Relaxed crystal structures

ScGeSe3 (Cmc21), relaxed in r2SCAN+D4:
{"group": "Cmc2_1", "cell": {"a": 3.771, "b": 19.05, "c": 6.713}, "sites": [["Sc", "4a", 0, 0.1679, 0], ["Ge", "4a", 0, 0.3548, -0.0038], ["Se", "4a", 0, 0.0819, 0.3282], ["Se", "4a", 0, 0.2523, 0.6781], ["Se", "4a", 0, 0.4101, 0.3297]]}

LaGeSe3 (P21/c), relaxed in r2SCAN+D4:
{"group": "P2_1/c", "cell": {"a": 14.23, "b": 4.112, "c": 8.672, "beta": 83.07}, "sites": [["La", "4e", 0.1699, 0.2753, 0.0896], ["Ge", "4e", 0.4071, 0.7552, 0.353], ["Se", "4e", 0.0006, 0.824, 0.1169], ["Se", "4e", 0.2235, 0.7543, 0.3297], ["Se", "4e", 0.3857, 0.2476, 0.0396]]}

LaGeSe3 (P21/c), relaxed in r2SCAN+rVV10:
{"group": "P2_1/c", "cell": {"a": 14.189, "b": 4.108, "c": 8.648, "beta": 83}, "sites": [["La", "4e", 0.17, 0.275, 0.0897], ["Ge", "4e", 0.4088, 0.7553, 0.3525], ["Se", "4e", 0.0005, 0.8224, 0.1171], ["Se", "4e", 0.2243, 0.7542, 0.3296], ["Se", "4e", 0.3866, 0.2476, 0.0398]]}

LuGeSe3 (P21/c), relaxed in r2SCAN+D4:
{"group": "P2_1/c", "cell": {"a": 13.709, "b": 3.935, "c": 8.36, "beta": 81.89}, "sites": [["Lu", "4e", 0.1651, 0.2782, 0.0834], ["Ge", "4e", 0.4053, 0.7536, 0.3344], ["Se", "4e", 0.0021, 0.8118, 0.1202], ["Se", "4e", 0.2174, 0.7563, 0.3212], ["Se", "4e", 0.3742, 0.2492, 0.0348]]}

LaBiSe3 (P21/m), relaxed in r2SCAN+D4:
{"group": "P2_1/m", "cell": {"a": 4.369, "b": 4.351, "c": 14.161, "beta": 95.21}, "sites": [["La", "2e", 0.204, 0.25, 0.3463], ["Bi", "2e", 0.3107, 0.25, 0.9094], ["Se", "2e", 0.1374, 0.25, 0.1136], ["Se", "2e", 0.3142, 0.25, 0.7124], ["Se", "2e", 0.7494, 0.25, 0.4998]]}

ThGeSe3 (P21/m), relaxed in r2SCAN+D4:
{"group": "P2_1/m", "cell": {"a": 4.654, "b": 4.255, "c": 13.184, "beta": 98.26}, "sites": [["Th", "2e", 0.2039, 0.25, 0.3546], ["Ge", "2e", 0.6004, 0.25, 0.9034], ["Se", "2e", 0.0757, 0.25, 0.1265], ["Se", "2e", 0.3741, 0.25, 0.7164], ["Se", "2e", 0.7546, 0.25, 0.4926]]}

Ge2P2Se6 (P21/c), relaxed in r2SCAN+D4:
{"group": "P2_1/n", "cell": {"a": 9.666, "b": 7.88, "c": 6.742, "beta": 91.3}, "sites": [["Ge", "4e", 0.2597, 0.3031, 0.9005], ["P", "4e", 0.0695, 0.399, 0.4426], ["Se", "4e", 0.268, 0.524, 0.3905], ["Se", "4e", 0.9557, 0.3131, 0.1762], ["Se", "4e", 0.0727, 0.1902, 0.6585]]}

TbGeSe3 (P21/c), relaxed in r2SCAN+D4:
{"group": "P2_1/c", "cell": {"a": 13.854, "b": 3.987, "c": 8.422, "beta": 82.25}, "sites": [["Tb", "4e", 0.1663, 0.2765, 0.0852], ["Ge", "4e", 0.4062, 0.7542, 0.3399], ["Se", "4e", 0.0013, 0.8139, 0.1195], ["Se", "4e", 0.2194, 0.7551, 0.3238], ["Se", "4e", 0.3782, 0.2485, 0.0366]]}

YbSbSe3 (P21/c), relaxed in r2SCAN+D4:
{"group": "P2_1/c", "cell": {"a": 14.195, "b": 4.143, "c": 8.355, "beta": 84.95}, "sites": [["Yb", "4e", 0.156, 0.2766, 0.102], ["Sb", "4e", 0.3951, 0.7527, 0.3419], ["Se", "4e", 0.0012, 0.8135, 0.1188], ["Se", "4e", 0.2119, 0.7561, 0.3413], ["Se", "4e", 0.3817, 0.2498, 0.063]]}

TbGeSe3 (P21/c), relaxed in r2SCAN+D4:
{"group": "P2_1/c", "cell": {"a": 6.789, "b": 7.46, "c": 11.688, "beta": 122.71}, "sites": [["Tb", "4e", 0.1998, 0.1236, 0.2507], ["Ge", "4e", 0.1477, 0.6056, 0.0662], ["Se", "4e", 0.0894, 0.1684, 0.9277], ["Se", "4e", 0.2792, 0.6972, 0.9272], ["Se", "4e", 0.4287, 0.0328, 0.7698]]}

TbGeSe3 (R-3), relaxed in r2SCAN+D4:
{"group": "R-3", "cell": {"a": 6.866, "c": 20.416}, "sites": [["Tb", "6c", 0, 0, 0.3336], ["Ge", "6c", 0, 0, 0.0579], ["Se", "18f", 0.3342, 0.0004, 0.0876]]}
